Relaxed structures from a DFT study of an interstitial N2 molecule in amorphous In-Ga-Zn oxide (In:Ga:Zn = 10:1:1)

They can include metastable forms and reference structures, such as a clean host or a free molecule. Learned potentials proposed many of the starting structures, and made any amorphous part.

A periodic cell (Ga6In60N2O105Zn6), relaxed in r2SCAN:
179
Lattice="13.3139 0 0 0 13.3139 0 0 0 13.3139" pbc="T T T"
O 12.508 2.197 0.026
O 2.416 4.879 0.091
O 1.818 7.745 0.058
In 12.999 7.832 0.118
O 8.645 10.704 0.102
In 6.243 3.397 0.21
Zn 10.815 5.662 0.179
In 6.288 6.714 0.253
O 1.898 2.39 0.485
In 6.659 9.672 0.454
O 12.712 5.666 0.771
In 10.152 9.513 0.763
O 6.141 11.702 0.762
O 10.075 0.232 0.926
O 4.807 8.388 0.878
In 8.171 12.66 0.902
O 4.655 2.294 1.02
In 2.883 9.583 0.96
In 12.989 11.385 1.077
O 4.895 5.404 1.169
In 0.522 1.123 1.335
In 3.046 6.507 1.344
O 9.601 3.128 1.604
Ga 8.514 4.706 1.621
In 2.999 3.482 1.933
O 10.033 5.744 1.969
O 1.274 10.541 1.994
O 7.013 3.612 2.232
O 7.437 6.299 2.22
O 11.321 10.702 2.191
O 6.964 0.443 2.333
O 12.715 7.973 2.328
O 12.845 13.069 2.423
O 2.73 8.171 2.625
O 6.525 9.551 2.592
In 5.327 12.115 2.592
O 9.36 8.919 2.723
O 3.776 10.692 2.688
O 2.19 5.24 2.789
In 5.666 2.006 2.922
In 11.931 5.805 2.914
In 10.809 12.771 2.89
O 12.095 3.575 3.116
O 8.855 11.952 3.1
O 4.25 0.453 3.201
O 1.605 1.976 3.22
Ga 10.353 2.889 3.242
In 5.871 5.217 3.162
In 4.767 8.69 3.293
O 4.405 3.657 3.504
In 11.314 9.021 3.533
Ga 2.135 10.887 3.609
In 8.542 7.029 3.787
In 1.067 7.884 3.849
In 7.965 10.206 3.902
O 10.002 1.214 3.954
O 4.718 6.719 3.994
Ga 2.803 0.869 4.198
In 7.881 0.177 4.293
O 10.543 7.025 4.308
O 6.44 11.808 4.397
O 1.915 12.543 4.446
In 0.212 3.036 4.537
O 13.128 6.354 4.496
O 9.585 3.967 4.551
In 3.249 5.348 4.671
O 6.732 1.953 4.762
O 7.078 5.444 4.948
O 1.357 9.758 4.857
O 11.52 12.407 4.898
Zn 7.759 3.626 5.184
O 7.97 8.504 5.178
O 4.48 9.637 5.15
O 1.678 4.187 5.422
O 2.191 7.072 5.496
O 11.868 9.172 5.509
In 0.129 12.697 5.479
O 3.428 1.577 5.733
O 12.959 1.41 5.809
N 9.608 10.802 5.862
In 10.605 0.666 6.038
O 12.427 4.102 6.083
Ga 10.609 4.181 6.101
O 8.632 0.041 6.246
O 4.37 4.236 6.246
In 5.39 11.253 6.156
In 10.855 7.49 6.314
In 5.39 1.956 6.448
In 0.572 5.777 6.394
In 3.253 8.656 6.481
Zn 2.764 3.149 6.689
N 10.261 10.81 6.739
In 5.861 5.515 6.831
O 10.002 5.679 6.903
O 7.201 10.593 6.942
O 10.219 2.611 7.013
O 6.994 3.403 7.047
In 13.267 9.577 6.961
O 5.795 13.193 7.083
In 7.535 8.584 7.28
O 0.362 11.66 7.289
O 4.471 7.201 7.359
O 12.69 7.303 7.418
In 12.614 2.33 7.779
O 4.186 10.551 7.76
O 7.279 6.539 7.937
O 9.586 8.261 7.888
O 1.754 9.198 7.877
In 7.761 12.412 7.932
O 11.418 0.372 7.967
O 1.404 2.912 7.987
O 1.835 5.849 8.08
In 8.505 2.743 8.302
O 2.748 13.156 8.348
O 4.473 1.963 8.41
In 2.27 11.158 8.548
O 12.43 4.153 8.811
In 9.246 6.156 8.77
Ga 3.387 6.634 8.828
Zn 12.899 12.634 8.876
O 12.073 9.604 8.968
Zn 10.098 9.821 9.002
In 4.752 13.169 9.007
O 8.493 0.854 9.192
O 4.878 5.393 9.168
O 6.823 8.823 9.311
O 9.23 11.556 9.253
In 2.165 1.553 9.365
O 9.508 4.131 9.521
In 1.15 4.527 9.547
In 12.443 7.548 9.468
Zn 10.299 0.012 9.62
O 0.05 1.184 9.55
O 6.448 11.953 9.559
In 5.189 10.06 9.667
In 4.988 3.379 9.766
In 6.127 6.967 9.946
O 3.895 8.297 9.881
O 7.06 3.148 9.998
O 10.759 6.664 10.215
O 0.925 11.383 10.186
O 2.847 3.488 10.334
O 3.877 11.61 10.383
O 2.369 6.279 10.543
In 11.39 3.831 10.553
O 8.065 6.291 10.621
O 11.754 12.373 10.628
In 7.322 1.195 10.935
O 5.229 0.806 11.016
O 9.765 9.566 10.961
In 12.499 10.397 10.955
O 10.862 1.747 11.134
O 0.125 8.29 11.141
In 8.168 10.98 11.075
O 2.064 0.895 11.33
O 13.287 4.39 11.297
In 2.297 8.282 11.304
In 8.333 4.278 11.351
In 12.778 0.779 11.545
In 9.336 7.665 11.607
In 3.615 5.098 11.744
O 6.212 10.268 11.699
O 5.255 6.416 11.773
In 2.209 12.115 11.772
O 4.886 3.397 11.931
In 5.388 12.198 12.084
O 7.651 12.813 12.073
O 10.28 4.275 12.303
O 2.504 10.115 12.342
O 7.995 2.402 12.534
In 3.629 1.596 12.552
O 7.801 8.047 13.046
O 12.259 9.948 13.023
O 0.431 12.825 13.028
O 3.694 12.849 13.131
In 10.208 2.097 13.195
In 0.466 4.035 13.224
O 7.633 4.998 13.236
O 10.805 7.655 13.168

A periodic cell (Ga6In60N2O105Zn6), relaxed in HSE06:
179
Lattice="13.3139 0 0 0 13.3139 0 0 0 13.3139" pbc="T T T"
O 12.514 2.238 0.046
O 2.412 4.882 0.096
O 1.812 7.737 0.052
In 13.007 7.844 0.122
O 8.656 10.695 0.134
In 6.258 3.377 0.207
Zn 10.818 5.697 0.188
In 6.248 6.707 0.226
O 1.915 2.394 0.492
In 6.692 9.653 0.477
In 10.229 9.583 0.726
O 12.711 5.682 0.781
O 4.812 8.439 0.848
O 6.165 11.667 0.806
O 10.046 0.256 0.947
In 2.912 9.593 0.936
In 8.172 12.645 0.919
O 4.671 2.302 1.025
In 13.023 11.427 1.045
O 4.88 5.446 1.18
In 0.522 1.16 1.325
In 3.03 6.505 1.361
O 9.605 3.165 1.629
Ga 8.494 4.715 1.627
In 3 3.487 1.932
O 1.335 10.625 1.92
O 10.015 5.781 1.973
O 6.992 3.618 2.224
O 7.434 6.278 2.243
O 11.374 10.747 2.173
O 6.949 0.443 2.341
O 12.743 8.007 2.312
O 12.827 13.105 2.365
O 2.728 8.193 2.594
O 6.601 9.392 2.612
In 5.29 12.168 2.578
O 9.447 9.002 2.683
O 3.801 10.692 2.708
O 2.192 5.233 2.791
In 5.667 2.026 2.939
In 11.932 5.828 2.917
In 10.812 12.798 2.889
O 8.86 11.961 3.122
O 4.225 0.491 3.183
O 1.579 1.996 3.235
O 12.063 3.616 3.16
In 5.865 5.23 3.189
Ga 10.329 2.915 3.279
In 4.767 8.696 3.29
O 4.394 3.66 3.492
In 11.389 9.079 3.519
In 8.654 7.195 3.565
Ga 2.126 10.907 3.573
In 1.098 7.88 3.841
O 4.662 6.722 3.944
In 7.95 10.227 3.907
O 9.996 1.225 3.96
Ga 2.784 0.888 4.195
In 7.861 0.164 4.297
O 10.585 7.072 4.27
O 6.409 11.787 4.372
O 1.894 12.558 4.426
O 13.154 6.367 4.473
In 0.191 3.065 4.55
O 9.552 3.955 4.599
In 3.245 5.337 4.678
O 6.699 1.909 4.784
O 1.292 9.779 4.77
O 11.537 12.461 4.888
O 6.913 5.331 5.019
O 8.053 8.493 5.13
Zn 7.719 3.598 5.231
O 4.478 9.604 5.167
O 1.654 4.206 5.429
O 2.193 7.078 5.499
O 11.851 9.192 5.508
In 0.133 12.729 5.487
O 3.421 1.557 5.742
O 12.979 1.434 5.822
N 9.64 10.811 5.839
In 10.587 0.681 6.04
O 12.416 4.123 6.101
Ga 10.6 4.177 6.13
O 8.631 0.014 6.239
In 5.387 11.218 6.157
O 4.315 4.226 6.272
In 10.823 7.508 6.286
In 0.56 5.803 6.39
In 5.372 1.906 6.481
In 3.279 8.618 6.503
Zn 2.731 3.136 6.676
N 10.274 10.846 6.72
In 5.825 5.466 6.866
O 10.033 5.695 6.921
In 13.255 9.59 6.934
O 7.206 10.556 6.895
O 10.191 2.603 7.024
O 6.964 3.321 7.103
O 5.782 13.146 7.096
In 7.542 8.549 7.238
O 0.363 11.668 7.27
O 4.441 7.158 7.389
O 12.661 7.329 7.403
In 12.634 2.306 7.796
O 1.747 9.231 7.806
O 4.191 10.534 7.77
O 7.282 6.514 7.919
O 9.572 8.265 7.864
In 7.746 12.377 7.907
O 11.448 0.388 7.953
O 1.407 2.878 8.009
O 1.772 5.867 8.115
In 8.503 2.727 8.338
O 2.779 13.137 8.378
O 4.504 1.917 8.462
In 2.278 11.156 8.508
O 12.427 4.083 8.847
In 9.246 6.156 8.769
Ga 3.364 6.606 8.858
Zn 12.933 12.64 8.881
O 12.07 9.621 8.978
Zn 10.09 9.793 9.019
In 4.775 13.136 9.049
O 8.495 0.836 9.208
O 4.885 5.363 9.162
O 9.218 11.536 9.217
O 6.758 8.779 9.257
In 2.196 1.542 9.377
In 12.422 7.57 9.448
O 9.507 4.133 9.534
O 6.471 11.899 9.543
Zn 10.292 13.246 9.547
O 0.08 1.166 9.602
In 1.14 4.503 9.555
In 5.169 10.025 9.681
In 5.004 3.362 9.782
In 6.137 6.927 9.921
O 3.832 8.305 9.877
O 7.071 3.135 10.041
O 10.737 6.715 10.197
O 0.961 11.392 10.162
O 2.855 3.502 10.316
O 3.921 11.594 10.414
In 11.385 3.819 10.582
O 2.379 6.259 10.561
O 8.067 6.288 10.618
O 11.754 12.351 10.606
In 12.571 10.403 10.936
In 7.357 1.183 10.963
O 9.664 9.557 10.95
In 8.129 10.99 11.038
O 5.29 0.762 11.054
O 0.125 8.291 11.115
O 10.861 1.773 11.197
O 2.2 0.873 11.316
O 13.278 4.412 11.304
In 2.283 8.266 11.311
In 8.336 4.285 11.361
In 12.712 0.761 11.549
In 9.309 7.67 11.62
O 5.247 6.389 11.742
O 6.223 10.257 11.714
In 3.609 5.07 11.751
In 2.246 12.116 11.759
O 4.885 3.376 11.939
In 5.41 12.169 12.115
O 7.666 12.792 12.089
O 10.27 4.311 12.309
O 2.451 10.112 12.336
In 3.676 1.56 12.589
O 8.01 2.403 12.551
O 12.28 9.982 12.999
O 0.432 12.865 12.982
O 7.773 8.009 13.053
In 10.203 2.121 13.235
In 0.469 4.055 13.22
O 7.611 4.992 13.239
O 10.814 7.697 13.153
O 3.724 12.811 13.159
